Relaxed structures: amorphous SiO2/HfO2 with an oxide layer of 75% Y and 25% Yb

Each slab has the added oxide between SiO2 below and HfO2 above. Learned potentials melted, quenched and relaxed it. DFT then relaxed only its middle, for up to 12 steps.

A slab (Hf24O108Si24Y6Yb2), relaxed in r2SCAN:
164
Lattice="10.5 0 0 0 10.5 0 0 0 29" pbc="T T F"
O 0.8 4.905 5.388
O 2.121 7.28 5.372
O 0.813 2.128 5.734
O 10.127 7.461 5.743
O 3.674 9.359 5.678
O 4.831 1.484 5.782
O 3.021 3.514 5.849
Si 0.868 6.426 5.956
O 6.137 9.443 6.013
Si 1.425 3.586 6.137
O 0.05 10.174 6.146
Si 3.241 7.932 6.344
Si 4.831 10.38 6.256
Si 4.372 2.923 6.538
O 5.405 4.219 6.522
O 4.287 6.705 6.529
Si 9.913 8.779 6.697
O 6.742 6.724 6.765
Si 0.687 0.964 6.884
O 8.355 8.876 6.927
Si 6.857 8.357 7.009
Si 5.452 5.758 7.136
O 2.126 0.716 7.626
O 1.055 6.288 7.575
O 1.073 3.748 7.712
O 4.603 10.493 7.848
O 2.691 8.242 7.862
O 10.264 1.556 8.107
O 4.023 2.496 8.081
O 0.096 8.623 8.159
Si 3.498 0.993 8.479
Si 1.317 7.613 8.465
O 6.269 8.581 8.495
O 5.309 5.519 8.742
Si 0.381 2.865 8.867
O 9.592 3.593 9.472
O 3.161 4.998 9.918
O 3.207 0.704 10.037
Si 6.628 8.746 10.043
O 7.595 10.032 10.021
O 1.468 2.86 10.102
Si 4.764 4.957 10.092
O 1.297 7.448 10.096
O 5.12 3.427 10.502
O 7.705 4.833 10.574
O 7.435 7.451 10.604
O 7.677 2.156 10.652
Si 8.599 3.49 10.741
Si 2.164 4.123 10.845
O 5.213 8.754 10.87
Si 7.982 0.614 11.168
O 5.428 5.838 11.34
O 1.141 5.216 11.403
Si 7.099 6.085 11.384
O 9.561 0.654 11.546
Si 3.137 0.65 11.639
Si 1.565 6.825 11.599
O 3.165 7.146 11.84
Si 4.621 3.038 11.988
O 9.451 3.524 12.132
O 3.082 3.61 12.098
Si 4.251 8.34 12.108
O 4.487 1.431 12.172
O 3.296 9.67 12.298
O 7.038 0.206 12.377
O 1.87 1.179 12.472
O 7.547 6.067 12.91
O 0.712 7.043 12.957
Hf 10.322 1.658 13.053
O 5.517 3.553 13.186
Y 9.637 5.434 13.519
O 5.079 7.964 13.455
Y 6.258 1.314 13.945
Y 4.957 5.669 13.922
O 8.625 1.706 14.12
O 2.744 5.531 14.209
O 0.261 0.183 14.34
Yb 2.343 10.318 14.419
O 0.2 3.329 14.48
O 2.291 8.29 14.568
Si 1.838 6.78 14.877
O 4.501 10.435 14.973
O 7.026 10.293 15.186
O 8.297 4.951 15.326
O 0.311 6.175 15.325
Yb 2.225 3.617 15.4
Hf 5.759 8.843 15.381
O 7.772 7.936 15.527
Y 9.067 9.96 15.528
O 6.839 2.771 15.585
O 2.728 1.63 15.701
Hf 8.956 2.992 15.663
O 4.422 4.055 15.664
O 5.463 6.699 15.895
Si 5.652 3.36 16.433
O 2.349 6.636 16.469
Hf 7.499 6.364 16.605
O 9.162 1.364 16.845
Hf 3.796 0.592 17.136
O 10.013 3.931 17.195
O 2.412 9.713 17.226
O 5.323 9.569 17.256
O 6.188 4.559 17.446
Hf 0.628 5.827 17.432
O 2.194 4.345 17.473
O 5.246 2.244 17.561
Y 4.054 5.821 17.603
O 9.347 9.441 17.588
O 9.148 6.212 17.801
O 6.913 7.39 18.38
O 2.88 1.673 18.531
Hf 9.252 0.615 18.722
O 0.893 7.375 18.677
O 3.952 7.558 18.87
O 7.813 2.254 19.009
Hf 2.212 8.883 18.995
Hf 9.255 3.766 19.065
Y 9.114 7.988 19.109
Hf 5.65 8.78 19.067
O 0.104 2.201 19.192
Hf 1.961 3.173 19.152
Hf 6.028 3.364 19.195
O 4.118 4.37 19.45
O 7.473 4.71 19.64
O 0.485 4.796 19.553
O 7.562 9.92 19.573
O 0.42 9.959 19.604
O 3.981 10.004 19.584
O 2.229 3.497 21.204
O 5.726 3.499 21.206
O 9.228 3.493 21.208
O 2.228 8.745 21.22
O 5.727 8.746 21.22
O 9.227 8.743 21.219
O 2.229 0.771 21.408
O 5.731 0.771 21.41
O 9.229 0.766 21.413
O 2.228 6.023 21.405
O 5.734 6.023 21.41
O 9.231 6.021 21.406
Hf 0.479 4.909 21.69
Hf 3.98 4.911 21.69
Hf 7.481 4.909 21.694
Hf 0.48 10.157 21.704
Hf 3.979 10.158 21.704
Hf 7.478 10.157 21.706
Hf 2.23 2.248 22.79
Hf 5.73 2.247 22.791
Hf 9.23 2.243 22.792
Hf 2.23 7.49 22.799
Hf 5.731 7.492 22.801
Hf 9.231 7.489 22.799
O 0.48 1.099 23.222
O 3.98 1.1 23.22
O 7.48 1.098 23.225
O 0.482 3.538 23.161
O 3.976 3.539 23.161
O 7.475 3.536 23.163
O 0.479 6.343 23.221
O 3.979 6.344 23.219
O 7.485 6.343 23.224
O 0.48 8.784 23.175
O 3.978 8.785 23.175
O 7.475 8.783 23.177

A slab (Hf24O108Si24Y6Yb2), relaxed in r2SCAN:
164
Lattice="10.5 0 0 0 10.5 0 0 0 29" pbc="T T F"
O 8.537 1.519 5.153
O 7.627 9.33 5.189
O 7.318 6.586 5.255
O 8.149 4.062 5.428
O 9.685 7.836 5.385
O 0.241 3.421 5.496
O 1.026 5.926 5.659
Si 9.214 2.897 5.812
O 5.529 4.662 5.8
Si 8.112 7.9 5.819
Si 7.677 0.293 5.884
O 2.837 4.144 6.047
Si 7.079 5.138 5.99
Si 0.442 7.311 6.238
O 6.146 0.677 6.317
Si 1.261 4.443 6.297
O 1.574 8.473 6.504
Si 4.309 4.074 6.726
O 4.557 2.524 7.038
O 8.451 0.153 7.302
O 9.367 2.627 7.41
O 7.882 7.853 7.44
Si 5.653 1.527 7.637
O 7.405 5.312 7.581
O 10.353 6.924 7.689
O 3.285 7.091 7.801
O 0.984 4.418 7.917
Si 2.449 8.462 7.887
Si 8.473 1.536 8.17
O 7.002 2.208 8.24
O 4.376 4.827 8.16
O 3.362 9.729 8.235
Si 7.291 6.694 8.43
O 5.745 7.101 8.578
Si 4.351 6.326 8.736
O 5.072 0.845 8.965
Si 0.067 7.586 9.176
O 1.492 8.355 9.182
Si 0.608 4.59 9.451
O 9.084 0.962 9.57
Si 4.173 10.185 9.588
O 9.597 8.755 9.719
O 8.069 6.65 9.816
O 0.266 6.179 9.971
O 5.111 8.976 10.126
O 9.974 3.846 10.274
O 1.991 4.306 10.277
O 3.834 6.261 10.281
Si 9.045 10.103 10.467
O 7.486 9.819 10.815
O 3.455 0.179 10.987
Si 2.941 5.226 11.213
Si 6.195 9.038 11.336
Si 7.81 6.501 11.412
O 7.301 5.036 11.741
O 6.615 7.546 11.841
O 9.863 10.292 11.835
Yb 10.354 4.976 12.027
O 3.903 4.312 12.073
O 1.871 6.056 12.166
O 9.135 6.777 12.323
O 5.443 9.793 12.55
Si 3.992 0.062 12.55
Y 5.592 5.105 12.981
O 4.305 1.527 13.183
Si 9.821 0.008 13.461
Yb 2.308 7.683 13.487
O 3 9.764 13.538
O 10.262 1.572 13.74
O 4.297 6.853 13.652
O 9.482 4.369 13.791
O 0.437 9.5 14.127
O 8.37 10.206 14.111
O 5.816 3.409 14.393
Si 4.907 2.092 14.566
Y 8.96 6.619 14.658
O 0.72 6.726 14.792
O 6.656 5.972 15.041
Hf 10.197 2.997 15.092
O 1.47 4.002 15.299
O 3.567 2.426 15.541
Hf 4.889 6.903 15.533
O 5.659 1.102 15.561
O 2.897 7.67 15.685
Y 1.734 10.347 15.66
Y 7.198 10.055 15.888
Si 2.842 3.83 16.052
O 3.939 5.044 16.054
O 5.485 8.672 16.146
Y 7.168 4.019 16.159
O 9.223 5.045 16.183
Si 1.456 7.092 16.186
O 0.605 1.536 16.282
O 8.621 8.191 16.27
O 8.631 2.355 16.353
O 0.851 8.492 16.739
O 1.407 6.087 17.459
O 3.155 10.263 17.58
Y 4.34 1.63 17.75
O 2.873 3.539 17.695
O 4.774 6.845 17.727
O 5.64 3.51 17.773
Hf 9.703 8.736 17.822
O 5.819 0.032 17.876
Hf 9.78 1.575 18.001
O 0.21 3.393 18.069
Hf 9.766 5.156 18.074
Hf 4.604 8.833 18.123
O 8.379 10.246 18.059
O 0.435 10.424 18.086
O 7.944 4.609 18.424
Hf 4.289 5.078 18.375
O 9.835 7.018 18.719
O 8.136 1.91 19.279
O 2.865 8.411 19.256
Hf 6.926 0.166 19.498
O 2.852 1.649 19.455
Hf 1.668 3.343 19.507
Hf 6.81 3.438 19.529
Hf 1.429 6.933 19.534
Hf 1.855 10.334 19.457
O 2.793 5.256 19.627
O 5.675 8.976 19.823
O 0.369 1.684 19.928
O 5.633 1.715 19.892
O 5.51 4.971 19.93
O 0.342 5.097 19.964
O 0.453 8.764 19.979
O 1.571 3.439 21.593
O 6.819 3.444 21.573
O 1.57 6.944 21.596
O 6.817 6.948 21.575
O 1.571 10.446 21.595
O 6.816 10.455 21.571
O 4.29 3.446 21.777
O 9.544 3.441 21.781
O 4.287 6.948 21.773
O 9.544 6.945 21.783
O 4.287 10.447 21.775
O 9.543 10.444 21.779
Hf 0.162 1.693 22.076
Hf 5.407 1.697 22.055
Hf 0.159 5.192 22.078
Hf 5.405 5.197 22.056
Hf 0.16 8.695 22.078
Hf 5.404 8.699 22.054
Hf 2.826 3.443 23.175
Hf 8.067 3.442 23.162
Hf 2.826 6.945 23.176
Hf 8.067 6.946 23.162
Hf 2.826 10.445 23.176
Hf 8.067 10.446 23.16
O 6.774 1.702 23.532
O 6.774 5.199 23.529
O 6.774 8.704 23.525
O 1.531 1.697 23.553
O 3.975 1.694 23.593
O 9.217 1.692 23.594
O 1.529 5.194 23.552
O 3.973 5.197 23.591
O 9.213 5.192 23.593
O 1.53 8.696 23.553
O 3.974 8.695 23.592
O 9.214 8.696 23.595

A slab (Hf24O108Si24Y6Yb2), relaxed in r2SCAN:
164
Lattice="10.5 0 0 0 10.5 0 0 0 29" pbc="T T F"
O 0.289 7.352 5.142
O 8.168 8.371 5.141
O 7.539 0.433 5.301
O 2.95 8.216 5.347
O 5.524 9.154 5.272
O 8.546 5.795 5.35
O 7.878 3.098 5.676
Si 9.219 7.242 5.675
Si 7.068 9.426 5.743
O 3.415 0.221 6.003
O 10.325 4.081 6.048
Si 4.06 9.236 6.002
O 9.895 1.526 6.07
Si 1.636 7.568 6.069
Si 8.265 1.59 6.178
O 1.94 2.366 6.196
Si 8.732 4.411 6.169
Si 0.412 2.685 6.612
O 2.099 6.208 6.842
Si 2.875 1.327 7.047
O 9.375 7.399 7.293
O 1.203 8.597 7.259
O 7.112 9.356 7.375
O 4.313 8.902 7.553
O 4.19 2.051 7.693
O 8.316 4.594 7.713
O 7.849 1.303 7.757
O 9.588 9.929 8.006
Si 10.303 8.498 8.056
O 1.874 0.763 8.237
O 0.317 2.795 8.241
O 5.764 4.244 8.242
O 3.12 4.274 8.267
Si 2.657 5.803 8.316
Si 8.041 10.284 8.342
Si 4.426 3.384 8.595
O 3.954 6.67 8.772
Si 7.245 4.386 8.941
Si 4.708 8.099 8.929
Si 0.928 1.649 9.228
O 6.213 7.812 9.331
O 1.423 5.996 9.416
O 10.199 7.984 9.599
O 7.324 2.939 9.927
O 7.816 10.023 9.897
O 10.146 1.092 9.968
O 4.691 2.833 10.113
O 7.609 5.458 10.055
O 4.035 8.976 10.121
O 1.78 2.436 10.429
Si 0.71 7.008 10.489
Yb 7.828 7.474 10.507
O 2.166 0.005 11.046
Si 6.042 2.506 10.954
Y 9.357 2.692 11.145
O 1.865 7.888 11.148
Si 2.93 9.096 11.272
O 6.168 0.881 11.365
Si 7.443 10.332 11.472
O 10.132 6.531 11.598
Si 2.038 1.466 11.745
O 7.192 8.883 12.031
O 8.628 0.723 12.22
O 6.153 3.26 12.33
O 0.568 1.522 12.506
O 3.329 1.81 12.646
O 9.983 4.005 12.597
O 3.46 9.096 12.784
O 3.951 5.707 13.171
Si 9.965 0.55 13.285
O 0.057 9.597 13.34
Hf 10.036 5.673 13.473
Y 4.5 3.678 13.639
Y 4.765 0.13 13.679
O 1.444 6.438 13.88
O 8.208 6.259 13.972
Si 3.01 6.149 14.374
Yb 1.641 8.64 14.358
O 9.525 1.319 14.631
O 6.617 10.216 14.717
O 1.576 2.551 14.957
O 4.619 1.877 15.161
O 2.983 4.739 15.248
O 3.128 10.054 15.222
O 5.975 4.247 15.268
O 9.479 4.391 15.344
O 3.348 7.421 15.323
Hf 7.697 5.249 15.604
O 0.21 8.121 15.794
Hf 10.413 2.585 15.9
Hf 2.733 1.317 16.066
Si 7.077 10.499 16.218
O 7.141 1.596 16.642
Hf 5.661 2.918 16.823
Si 2.717 4.4 16.811
O 0.893 1.123 16.955
O 7.965 6.678 16.956
O 8.364 9.799 17.004
O 3.492 2.994 17.146
O 1.134 4.256 17.11
Y 4.01 8.815 17.148
Hf 9.5 8.086 17.237
O 5.96 9.827 17.238
O 7.044 4.317 17.646
O 3.548 5.478 17.631
O 3.506 0.443 17.724
O 9.648 2.812 18.341
O 0.007 6.48 18.342
O 5.461 7.433 18.48
O 0.107 9.088 18.627
O 5.437 2.466 18.828
O 2.776 7.961 18.829
Hf 7.2 6.2 18.885
Y 0.24 0.863 19.019
Hf 0.354 4.339 18.976
Hf 7.108 9.683 19.009
O 8.098 7.973 19.163
Hf 3.496 1.643 19.331
O 1.804 2.832 19.349
Hf 3.947 6.354 19.309
Y 7.604 2.833 19.438
Hf 0.962 7.617 19.579
O 8.581 0.403 19.671
O 8.828 4.959 19.771
O 2.127 0.203 19.908
O 5.601 5.28 19.855
O 1.931 5.602 19.853
O 5.506 10.415 19.874
O 0.237 1.44 21.436
O 3.738 1.445 21.437
O 7.234 1.442 21.436
O 0.239 6.691 21.433
O 3.73 6.694 21.431
O 7.237 6.691 21.433
O 0.237 4.162 21.623
O 3.735 4.167 21.627
O 7.237 4.165 21.627
O 0.237 9.415 21.625
O 3.737 9.419 21.628
O 7.236 9.415 21.625
Hf 1.987 0.035 21.919
Hf 5.487 0.036 21.92
Hf 8.987 0.033 21.918
Hf 1.986 5.285 21.916
Hf 5.486 5.283 21.915
Hf 8.988 5.282 21.916
Hf 0.237 2.698 23.018
Hf 3.736 2.7 23.02
Hf 7.236 2.698 23.019
Hf 0.237 7.947 23.016
Hf 3.735 7.948 23.016
Hf 7.236 7.948 23.015
O 1.987 1.407 23.391
O 5.487 1.408 23.392
O 8.986 1.406 23.387
O 1.984 3.849 23.445
O 5.486 3.85 23.445
O 8.988 3.849 23.446
O 1.986 6.656 23.389
O 5.482 6.658 23.383
O 8.988 6.656 23.386
O 1.985 9.098 23.445
O 5.487 9.098 23.445
O 8.986 9.097 23.445

A slab (Hf24O108Si24Y6Yb2), relaxed in r2SCAN:
164
Lattice="10.5 0 0 0 10.5 0 0 0 29" pbc="T T F"
O 8.62 4.161 5.15
O 5.714 4.137 5.342
O 0.747 5.16 5.308
O 2.702 7.331 5.435
O 5.277 7.773 5.622
O 3.892 2.138 5.77
Si 7.195 4.681 5.82
O 7.341 6.293 5.759
O 3.81 9.864 5.947
Si 10.064 4.243 5.969
Si 2.022 5.938 6.025
O 3.202 4.806 6.058
Si 4.367 3.67 6.192
Si 3.845 8.242 6.189
O 0.061 2.708 6.319
O 7.486 8.92 6.408
Si 6.628 7.547 6.476
O 9.301 0.423 6.588
Si 3.911 0.792 6.728
Si 8.727 9.537 7.239
O 9.757 8.275 7.321
Si 9.943 1.676 7.443
O 7.202 4.192 7.358
O 9.688 4.899 7.421
O 1.394 6.51 7.407
O 2.667 0.768 7.738
O 5.21 1.019 7.724
O 4.679 3.568 7.782
O 3.847 7.892 7.793
O 6.277 7.185 8.042
Si 0.535 7.675 8.128
Si 8.517 4.153 8.278
O 8.979 2.593 8.394
O 1.433 8.998 8.371
O 0.371 0.977 8.574
Si 5.148 2.332 8.71
O 8.257 10.079 8.69
Si 1.675 0.043 8.775
Si 4.896 7.31 8.9
O 0.118 7.03 9.525
O 3.764 2.16 9.598
O 6.428 2.45 9.633
O 4.384 5.944 9.591
O 8.381 4.961 9.702
O 5.029 8.41 10.138
Si 8.6 10.123 10.279
O 2.001 0.088 10.362
O 7.296 7.209 10.846
O 9.634 9.01 10.835
O 7.103 9.842 10.945
O 8.965 1.023 10.973
Si 0.051 7.647 11.019
Si 4.002 5.302 11.068
Si 8.207 5.842 11.051
Si 3.679 2.363 11.194
Si 6.306 8.439 11.181
O 4.556 3.776 11.356
O 2.484 5.436 11.478
Y 6.702 1.657 11.623
O 9.631 6.403 11.71
O 1.425 8.011 11.715
O 4.489 1.081 11.821
O 2.22 2.671 11.818
Y 3.144 9.412 11.808
Y 0.547 1.328 11.921
O 7.381 4.917 12.119
O 4.99 6.158 12.068
O 5.606 8.707 12.623
Si 6.097 5.444 13.028
O 10.358 3.003 13.101
Y 1.269 4.733 13.102
O 1.876 10.438 13.153
O 7.182 1.595 13.634
O 6.748 6.735 13.845
O 5.51 4.403 14.051
Si 5.993 8.191 14.194
Si 1.335 10.36 14.696
O 4.493 8.163 14.82
O 0.182 9.272 14.803
O 2.225 5.834 14.855
O 7.091 9.064 14.921
O 0.779 1.356 14.974
O 10.253 4.862 14.995
Hf 9.905 2.892 15.097
Si 7.294 1.914 15.189
O 7.938 3.457 15.307
Y 4.03 4.738 15.64
O 2.801 3.006 15.746
O 8.676 1.156 15.783
Yb 7.865 5.599 15.762
O 2.58 10.338 15.789
O 9.294 7.147 15.96
Yb 8.901 9.246 15.952
O 6.008 1.662 16.102
Hf 0.685 6.411 16.151
O 5.894 6.266 16.267
Hf 3.55 8.639 16.513
Hf 1.888 1.759 16.885
O 0.081 2.707 17.033
O 1.726 7.991 16.977
O 0.522 0.183 17.631
O 4.673 9.924 17.585
O 0.84 5.312 17.688
O 4.4 4.681 17.799
O 7.89 10.145 17.777
O 7.665 5.192 17.854
Hf 6.093 0.917 17.951
O 4.112 7.492 18.146
Hf 9.402 1.244 18.213
Hf 5.804 6.098 18.212
O 7.572 2.259 18.405
O 2.259 2.712 18.658
O 9.465 7.989 18.656
O 4.809 1.951 18.897
Y 0.826 9.028 19.081
Hf 0.814 4.127 19.26
O 6.376 7.703 19.337
Hf 4.036 3.631 19.418
Hf 8.04 3.969 19.414
Hf 8.003 8.925 19.438
Hf 4.574 8.985 19.448
O 9.788 2.706 19.477
O 2.788 9.824 19.779
O 6.162 10.259 19.84
O 6.054 4.74 19.857
O 9.611 5.13 19.931
O 9.523 10.401 19.86
O 2.551 4.958 19.959
O 0.879 3.776 21.522
O 4.378 3.781 21.519
O 7.886 3.776 21.522
O 0.883 9.025 21.53
O 4.382 9.03 21.527
O 7.891 9.025 21.53
O 0.878 1.053 21.725
O 4.38 1.055 21.719
O 7.883 1.052 21.724
O 0.881 6.304 21.723
O 4.383 6.308 21.715
O 7.883 6.304 21.719
Hf 2.632 5.193 22.003
Hf 6.131 5.194 22.003
Hf 9.632 5.191 22.007
Hf 2.629 10.442 22.012
Hf 6.13 10.442 22.011
Hf 9.632 10.439 22.016
Hf 0.879 2.531 23.11
Hf 4.379 2.531 23.104
Hf 7.881 2.528 23.108
Hf 0.882 7.776 23.114
Hf 4.384 7.777 23.109
Hf 7.885 7.775 23.113
O 2.63 1.385 23.534
O 6.128 1.385 23.532
O 9.629 1.383 23.538
O 2.629 3.826 23.478
O 6.128 3.825 23.474
O 9.63 3.824 23.483
O 2.636 6.631 23.531
O 6.132 6.631 23.53
O 9.631 6.629 23.535
O 2.631 9.073 23.486
O 6.133 9.073 23.483
O 9.635 9.072 23.492

A slab (Hf24O108Si24Y6Yb2), relaxed in r2SCAN:
164
Lattice="10.5 0 0 0 10.5 0 0 0 29" pbc="T T F"
O 6.755 5.609 5.177
O 3.919 6.022 5.167
O 9.316 6.219 5.184
O 10.026 8.776 5.183
O 1.366 6.71 5.35
O 8.464 3.611 5.351
O 8.96 0.891 5.566
Si 8.218 5.173 5.75
Si 10.4 7.28 5.751
O 2.693 2.35 5.864
O 5.055 3.831 5.918
Si 5.292 5.45 5.851
O 0.951 0.298 6.031
Si 9.948 10.167 6.034
Si 2.692 6.386 6.201
Si 8.991 2.382 6.27
Si 4.161 2.634 6.536
O 0.071 2.704 6.543
O 4.995 1.237 6.558
Si 1.38 1.749 6.629
O 3.12 7.67 7.095
O 5.401 6.365 7.217
O 5.299 9.043 7.17
O 2.547 5.173 7.294
O 8.339 5.241 7.369
O 10.437 7.407 7.382
O 9.418 9.768 7.532
O 8.08 2.36 7.624
Si 5.199 0.071 7.684
Si 4.609 7.704 7.753
O 3.86 3.095 8.058
O 1.715 1.569 8.193
O 6.625 0.3 8.392
Si 9.597 8.398 8.382
Si 3.162 4.442 8.622
O 3.906 0.121 8.663
O 8.208 7.57 8.651
Si 8.342 5.941 8.81
Si 7.391 1.633 8.877
Si 2.697 0.924 9.337
O 4.765 7.561 9.338
O 6.412 2.665 9.583
O 4.444 4.964 9.613
O 6.897 5.737 9.623
O 2.035 4.425 9.787
O 9.401 5.264 9.81
O 10.122 8.84 9.839
O 8.472 1.097 9.923
Si 5.432 6.23 9.981
O 1.9 10.291 10.174
O 3.456 1.911 10.331
Yb 5.041 2.952 10.99
O 9.515 2.998 11.337
Si 9.485 4.62 11.341
Si 8.722 1.576 11.449
Si 1.974 4.668 11.435
Si 9.865 9.264 11.421
O 5.348 6.603 11.592
Si 2.174 9.671 11.645
O 3.371 8.562 11.661
O 2.905 5.955 11.786
O 9.707 0.346 11.898
O 0.475 5.036 11.857
O 8.616 8.435 11.96
O 2.535 3.298 12.104
O 0.817 8.92 12.125
O 8.336 5.2 12.296
Si 3.871 7.149 12.274
O 7.415 1.78 12.38
O 2.564 0.428 12.579
Si 3.02 1.939 12.94
O 4.648 2.05 12.925
Y 7.509 7.02 12.999
O 4.29 7.389 13.803
O 2.703 4.819 14.257
Y 6.442 1.69 14.352
O 2.381 2.122 14.407
O 8.698 7.074 14.663
O 0.364 3.557 15.04
Si 1.982 3.6 14.996
O 8.179 0.074 15.184
O 5.66 3.533 15.446
O 5.602 10.213 15.394
Y 4.281 5.252 15.65
Y 9.578 5.296 15.596
Hf 4.642 8.399 15.622
Y 9.93 1.541 15.667
O 8.182 3.014 15.652
O 5.959 6.966 15.743
Yb 9.709 8.665 15.738
O 0.479 6.958 15.968
O 0.76 10.27 15.962
O 2.629 3.682 16.496
O 3.241 7.297 16.477
Hf 7.112 10.349 16.953
Hf 6.93 3.529 17.105
O 7.946 5.407 17.19
O 8.011 8.528 17.228
O 8.817 0.873 17.39
O 6.058 1.62 17.593
O 0.225 5.033 17.607
O 5.459 8.772 17.588
O 0.655 1.809 17.735
O 5.456 5.096 17.664
Hf 6.658 6.942 17.773
Hf 1.37 6.958 17.762
O 0.029 8.679 17.779
Hf 1.383 10.304 17.904
Hf 1.543 3.602 18.237
O 3.324 0.337 18.363
O 2.574 5.508 18.603
O 8.245 3.151 18.712
O 2.396 8.545 18.651
Hf 9.378 1.543 19.201
Hf 4.686 1.64 19.152
O 3.248 3.123 19.166
Y 9.201 5.129 19.215
Hf 4.247 8.86 19.223
Hf 4.321 4.948 19.324
O 7.938 7.039 19.341
Hf 9.202 8.639 19.312
O 5.18 6.952 19.511
O 8.202 10.337 19.483
O 0.199 6.934 19.643
O 0.333 10.452 19.666
O 0.228 3.357 19.779
O 5.638 3.411 19.756
O 5.431 10.384 19.805
O 4.328 1.643 21.369
O 9.578 1.648 21.367
O 4.332 5.143 21.37
O 9.581 5.149 21.369
O 4.334 8.649 21.372
O 9.585 8.641 21.37
O 1.603 1.642 21.563
O 6.853 1.644 21.566
O 1.607 5.143 21.565
O 6.857 5.144 21.564
O 1.612 8.642 21.564
O 6.859 8.642 21.566
Hf 0.492 10.391 21.85
Hf 0.489 3.393 21.851
Hf 5.739 3.394 21.853
Hf 0.491 6.894 21.854
Hf 5.742 6.893 21.854
Hf 5.74 10.392 21.855
Hf 3.074 1.641 22.952
Hf 8.323 1.643 22.951
Hf 3.074 5.141 22.954
Hf 8.326 5.144 22.953
Hf 3.078 8.642 22.955
Hf 8.328 8.642 22.954
O 4.366 3.393 23.322
O 9.616 3.396 23.32
O 4.369 6.89 23.323
O 9.62 6.893 23.325
O 4.369 10.394 23.327
O 9.618 10.395 23.318
O 1.925 3.391 23.38
O 7.176 3.395 23.381
O 1.928 6.893 23.383
O 7.179 6.893 23.383
O 1.927 10.391 23.379
O 7.178 10.392 23.38

A slab (Hf24O108Si24Y6Yb2), relaxed in r2SCAN:
164
Lattice="10.5 0 0 0 10.5 0 0 0 29" pbc="T T F"
O 10.116 6.56 5.335
O 10.09 9.16 5.266
O 9.346 1.275 5.35
O 9.196 4.045 5.482
O 2.081 8.043 5.575
Si 0.441 7.893 5.847
O 7.469 5.895 6.016
Si 9.2 10.285 6.042
Si 9.087 5.543 6.127
O 7.614 9.796 6.138
O 4.703 9.292 6.166
O 5.853 1.203 6.332
Si 9.341 2.633 6.271
O 4.55 5.86 6.322
Si 3.198 8.731 6.647
Si 6.062 10.117 6.677
O 5.995 3.833 6.793
Si 6.083 5.442 6.789
O 0.166 2.857 7.173
O 2.293 9.936 7.242
Si 6.465 2.39 7.275
O 8.076 2.392 7.25
O 10.027 10.475 7.447
Si 3.392 6.002 7.524
O 0.282 7.858 7.489
O 1.754 5.787 7.59
O 9.614 5.577 7.704
O 3.493 7.612 7.8
Si 1.002 10.329 8.141
O 6.267 6.156 8.232
Si 0.398 6.431 8.299
O 6.15 9.936 8.294
O 3.85 4.76 8.493
O 1.461 1.271 8.723
Si 0.568 2.601 8.715
O 6.029 2.026 8.793
O 1.469 3.788 9.314
Si 6.321 0.573 9.463
O 0.822 9.468 9.517
Si 3.068 3.916 9.649
O 9.81 2.283 9.678
Si 6.5 6.815 9.742
O 3.677 2.446 9.84
O 7.708 7.879 9.816
O 0.233 6.473 9.886
O 7.867 0.506 10.169
O 5.137 7.446 10.391
O 5.186 0.419 10.57
O 7.522 3.002 10.703
O 6.816 5.536 10.7
Si 8.689 1.901 10.78
O 2.733 8.326 10.886
Yb 9.053 9.086 10.86
Si 1.738 9.579 10.918
Si 3.945 1.387 11.024
O 3.212 4.671 11.027
O 2.637 0.404 11.193
Si 10.289 5.929 11.374
Si 7.59 4.415 11.504
O 9.241 4.705 11.484
Si 4.149 7.869 11.624
O 0.509 9.648 11.923
O 9.474 7.193 11.978
O 1.108 5.664 12.221
O 9.253 1.646 12.262
Si 2.699 5.325 12.408
O 4.183 1.948 12.495
O 3.685 6.593 12.523
O 4.668 9.013 12.611
O 7.059 4.101 12.987
O 8.719 9.281 12.967
Si 9.209 7.815 13.526
O 2.78 4.321 13.643
Y 3.837 0.057 13.783
Y 10.268 0.084 13.882
O 0.219 7.816 14.133
Y 8.671 3.089 14.225
Y 4.992 3.573 14.28
O 8.058 7.148 14.325
O 2.068 9.518 14.629
O 4.995 1.407 14.916
O 5.531 5.725 14.988
O 8.455 1.165 15.135
O 9.635 4.796 15.064
O 2.648 6.878 15.146
Si 1.497 8.073 15.174
O 0.375 2.239 15.343
Y 1.25 4.399 15.456
O 6.881 3.45 15.703
O 9.976 9.823 15.839
Y 7.694 5.771 15.85
O 3.547 4.165 16.059
Yb 6.585 1.254 16.228
Hf 4.241 6.209 16.251
O 0.954 7.77 16.664
Hf 9.912 1.156 16.767
O 5.471 7.448 17.294
O 8.175 2.102 17.635
O 8.439 7.555 17.556
O 5.635 10.291 17.595
O 1.009 10.419 17.59
O 1.66 4.63 17.701
O 5.181 2.363 17.795
O 8.23 4.926 17.82
Hf 10.187 8.786 17.779
O 5.13 4.951 17.866
O 8.484 10.123 17.861
Hf 3.472 3.614 18.045
Hf 6.838 8.707 18.162
Hf 6.833 3.525 18.286
O 10.304 1.751 18.86
O 2.982 1.895 18.878
O 3.222 6.921 18.875
O 10.472 7.195 19.087
Hf 4.989 0.775 19.261
Hf 1.488 5.877 19.306
Hf 8.666 6.109 19.332
Hf 1.501 0.607 19.36
Hf 8.483 0.926 19.43
Hf 5.031 6.255 19.416
O 6.786 7.295 19.592
O 6.762 2.02 19.705
O 3.343 4.595 19.824
O 10.258 9.855 19.823
O 6.741 9.966 19.836
O 3.339 10.093 19.822
O 6.748 4.76 19.881
O 10.224 4.835 19.877
O 5.03 0.645 21.468
O 8.53 0.649 21.466
O 1.519 0.65 21.464
O 1.514 5.898 21.461
O 5.029 5.895 21.463
O 8.518 5.9 21.464
O 1.519 3.374 21.654
O 5.022 3.369 21.652
O 8.52 3.373 21.657
O 1.524 8.624 21.65
O 5.027 8.622 21.656
O 8.525 8.623 21.661
Hf 3.271 4.488 21.942
Hf 6.771 4.492 21.947
Hf 10.268 4.492 21.945
Hf 3.275 9.74 21.947
Hf 6.778 9.74 21.95
Hf 10.275 9.745 21.948
Hf 1.52 1.907 23.046
Hf 5.023 1.907 23.047
Hf 8.522 1.907 23.047
Hf 1.521 7.158 23.041
Hf 5.024 7.154 23.044
Hf 8.524 7.155 23.048
O 3.272 0.616 23.415
O 6.779 0.617 23.419
O 10.275 0.616 23.421
O 3.271 5.865 23.406
O 6.773 5.865 23.42
O 10.269 5.866 23.416
O 3.271 3.056 23.472
O 6.768 3.058 23.476
O 10.27 3.059 23.474
O 3.272 8.305 23.472
O 6.772 8.307 23.478
O 10.278 8.308 23.474
